Relaxed point defects in Mg2InSbO6 (R3)

Each is one defect in a periodic cell, named by the atoms that it adds and removes. Nearby atoms may have rearranged, and its site needn't be the most stable one. Unless it was free, the lattice is the bulk crystal's, which may come from another functional.

One interstitial H atom (HIn8Mg16O48Sb8, charge +1), loosely relaxed in r2SCAN+rVV10:
81
Lattice="-5.2737 -9.1343 0 -10.5474 0 0 -5.2737 -3.0448 -9.2779" pbc="T T T"
Mg -15.895 -9.048 -9.098
Mg -10.54 -9.141 -8.919
Mg -13.176 -4.577 -8.922
Mg -7.914 -4.576 -8.915
O -9.422 -10.571 -8.006
O -17.599 -9.39 -8.018
O -12.39 -9.419 -8.001
O -15.162 -7.485 -8.006
O -9.87 -7.477 -7.995
O -12.056 -6.002 -7.991
O -6.791 -6.002 -8.001
O -9.692 -4.86 -7.989
O -14.977 -4.845 -8.011
O -12.493 -2.889 -8.006
O -7.281 -2.849 -7.997
O -14.878 -10.459 -7.871
In -13.198 -7.61 -7.288
In -7.905 -7.623 -7.272
In -5.255 -3.067 -7.294
H -15.354 -9.927 -7.191
In -10.578 -3.159 -7.234
Sb -18.445 -10.66 -6.667
Sb -15.825 -6.104 -6.659
Sb -13.101 -10.671 -6.588
Sb -10.544 -6.14 -6.646
O -16.696 -10.793 -5.737
O -11.401 -10.818 -5.686
O -13.941 -9.128 -5.717
O -8.609 -9.105 -5.7
O -16.809 -7.507 -5.694
O -11.55 -7.542 -5.705
O -14.106 -6.268 -5.713
O -8.832 -6.269 -5.689
O -11.259 -4.566 -5.677
O -5.996 -4.519 -5.725
O -14.155 -2.943 -5.72
O -8.891 -2.938 -5.723
Mg -10.508 -9.136 -4.897
Mg -13.19 -4.58 -4.93
Mg -7.899 -4.588 -4.917
Mg -15.838 -9.118 -4.846
Mg -13.18 -7.616 -4.276
Mg -7.898 -7.616 -4.279
Mg -10.545 -3.04 -4.258
Mg -5.255 -3.046 -4.274
O -12.062 -9.05 -3.365
O -14.97 -7.876 -3.35
O -9.696 -7.881 -3.369
O -12.513 -5.921 -3.383
O -7.226 -5.934 -3.359
O -9.411 -4.468 -3.376
O -4.155 -4.475 -3.373
O -12.354 -3.284 -3.381
O -7.062 -3.303 -3.365
O -6.785 -9.032 -3.332
O -9.869 -1.366 -3.342
O -4.586 -1.359 -3.34
In -10.545 -6.089 -2.716
In -5.264 -6.089 -2.632
In -7.899 -1.531 -2.619
In -2.635 -1.512 -2.612
Sb -15.804 -9.137 -1.996
Sb -10.551 -9.128 -2.009
Sb -13.185 -4.555 -2.037
Sb -7.906 -4.571 -2.02
O -11.285 -7.542 -1.098
O -14.161 -5.965 -1.069
O -8.91 -5.991 -1.077
O -11.45 -4.683 -1.12
O -6.2 -4.736 -1.05
O -8.629 -3.013 -1.058
O -3.358 -2.997 -1.066
O -14.094 -9.3 -1.048
O -8.853 -9.247 -1.009
O -5.961 -7.564 -1.048
O -11.547 -1.387 -1.035
O -6.259 -1.403 -1.048
Mg -13.185 -7.613 -0.294
Mg -7.847 -7.586 -0.341
Mg -5.269 -3.056 -0.283
Mg -10.546 -3.024 -0.288

One interstitial H atom (HIn8Mg16O48Sb8, charge -1), loosely relaxed in r2SCAN+rVV10:
81
Lattice="-5.2737 -9.1343 0 -10.5474 0 0 -5.2737 -3.0448 -9.2779" pbc="T T T"
Mg -10.697 -9.27 -8.928
Mg -15.845 -9.112 -8.899
Mg -13.196 -4.572 -8.921
Mg -7.911 -4.559 -8.936
O -9.564 -7.678 -8.499
O -12.113 -6.014 -8.079
O -9.688 -4.769 -8.101
O -14.735 -10.573 -8.014
O -9.456 -10.568 -8.028
O -12.408 -9.399 -8.004
O -17.657 -9.333 -7.999
O -15.139 -7.437 -8.006
O -6.782 -5.983 -8.005
O -14.99 -4.809 -8.004
O -12.536 -2.854 -8.024
O -7.245 -2.871 -8.009
In -10.567 -3.082 -7.313
In -5.292 -3.043 -7.266
In -13.172 -7.585 -7.241
In -7.948 -7.527 -7.144
Sb -13.227 -10.655 -6.653
Sb -18.469 -10.621 -6.677
Sb -15.822 -6.085 -6.656
Sb -10.536 -6.1 -6.506
O -16.754 -10.785 -5.731
O -11.502 -10.817 -5.701
O -13.989 -9.126 -5.704
O -8.677 -9.084 -5.696
O -16.755 -7.514 -5.687
O -14.125 -6.216 -5.687
O -5.967 -4.505 -5.69
O -11.311 -4.434 -5.693
O -14.189 -2.896 -5.717
O -8.91 -2.939 -5.694
O -11.734 -7.645 -5.608
O -8.574 -6.198 -5.56
Mg -13.198 -4.537 -4.972
Mg -15.841 -9.147 -4.921
Mg -10.604 -9.133 -4.906
Mg -7.854 -4.519 -4.882
Mg -13.215 -7.62 -4.266
Mg -10.541 -3.036 -4.317
Mg -5.27 -3.026 -4.29
Mg -7.894 -7.57 -4.236
O -6.793 -9.027 -3.368
O -9.721 -7.869 -3.36
O -12.47 -5.891 -3.416
O -4.137 -4.454 -3.4
O -12.336 -3.247 -3.411
O -9.885 -1.357 -3.364
O -4.625 -1.347 -3.374
O -12.101 -9.038 -3.31
O -14.992 -7.861 -3.342
O -7.209 -5.922 -3.29
O -9.413 -4.452 -3.349
O -7.05 -3.295 -3.341
In -2.66 -1.493 -2.66
In -10.528 -6.083 -2.64
In -5.253 -6.061 -2.644
In -7.928 -1.529 -2.627
Sb -13.135 -4.525 -2.099
Sb -15.832 -9.133 -2.017
Sb -10.567 -9.129 -2.008
Sb -7.905 -4.56 -1.987
O -14.092 -6.007 -1.183
O -14.124 -9.283 -1.059
O -8.825 -9.266 -1.104
O -6.028 -7.575 -1.067
O -11.273 -7.548 -1.058
O -8.919 -5.968 -1.05
O -11.454 -4.694 -1.094
O -6.185 -4.731 -1.052
O -8.661 -2.985 -1.082
O -3.351 -2.984 -1.138
O -11.549 -1.403 -1.069
O -6.281 -1.401 -1.06
Mg -13.176 -7.619 -0.286
Mg -7.967 -7.618 -0.275
Mg -10.553 -3.035 -0.27
Mg -5.284 -3.015 -0.211
H -3.804 -5.045 -0.001

One interstitial H atom (HIn8Mg16O48Sb8, atomic moments summing to 0.8 μB), loosely relaxed in r2SCAN+rVV10:
81
Lattice="-5.2737 -9.1343 0 -10.5474 0 0 -5.2737 -3.0448 -9.2779" pbc="T T T"
H -9.137 -8.028 -9.217
Mg -10.686 -9.281 -8.936
Mg -15.839 -9.117 -8.914
Mg -13.187 -4.571 -8.925
Mg -7.911 -4.568 -8.927
O -9.623 -7.646 -8.408
O -14.72 -10.558 -8.01
O -9.446 -10.575 -8.024
O -17.641 -9.361 -8.004
O -12.393 -9.399 -8.003
O -15.148 -7.442 -8.001
O -12.059 -6.027 -8.041
O -6.786 -5.983 -7.993
O -14.977 -4.816 -8.001
O -9.705 -4.815 -8.032
O -12.525 -2.872 -8.015
O -7.247 -2.877 -8.005
In -13.184 -7.603 -7.265
In -10.559 -3.042 -7.308
In -5.289 -3.048 -7.271
In -7.898 -7.572 -7.172
Sb -13.209 -10.656 -6.651
Sb -18.467 -10.637 -6.671
Sb -15.813 -6.08 -6.655
Sb -10.569 -6.04 -6.547
O -16.748 -10.787 -5.725
O -11.487 -10.812 -5.704
O -13.942 -9.1 -5.701
O -8.658 -9.082 -5.703
O -11.616 -7.577 -5.675
O -16.78 -7.489 -5.677
O -14.101 -6.229 -5.702
O -5.982 -4.513 -5.694
O -11.316 -4.444 -5.693
O -14.192 -2.905 -5.712
O -8.916 -2.937 -5.704
O -8.721 -6.224 -5.634
Mg -15.829 -9.133 -4.92
Mg -10.568 -9.141 -4.908
Mg -13.212 -4.536 -4.95
Mg -7.881 -4.536 -4.899
Mg -13.196 -7.612 -4.278
Mg -10.546 -3.025 -4.302
Mg -5.277 -3.028 -4.286
Mg -7.908 -7.592 -4.245
O -6.791 -9.029 -3.367
O -9.714 -7.868 -3.357
O -12.484 -5.902 -3.401
O -9.426 -4.457 -3.362
O -4.145 -4.46 -3.39
O -12.345 -3.257 -3.401
O -7.064 -3.292 -3.354
O -9.878 -1.351 -3.369
O -4.615 -1.35 -3.367
O -12.084 -9.035 -3.343
O -14.983 -7.854 -3.345
O -7.23 -5.917 -3.342
In -5.271 -6.067 -2.652
In -10.536 -6.085 -2.634
In -7.922 -1.52 -2.633
In -2.653 -1.495 -2.646
Sb -13.146 -4.529 -2.082
Sb -15.827 -9.132 -2.02
Sb -10.564 -9.128 -2.014
Sb -7.913 -4.56 -2.008
O -14.116 -9.281 -1.064
O -8.842 -9.285 -1.072
O -11.277 -7.555 -1.061
O -6.03 -7.573 -1.076
O -14.125 -5.963 -1.118
O -8.915 -5.969 -1.06
O -11.459 -4.698 -1.086
O -6.194 -4.735 -1.066
O -8.644 -2.992 -1.068
O -3.357 -2.988 -1.111
O -11.546 -1.403 -1.067
O -6.279 -1.401 -1.059
Mg -13.18 -7.616 -0.284
Mg -7.962 -7.622 -0.282
Mg -10.55 -3.034 -0.275
Mg -5.286 -3.023 -0.264
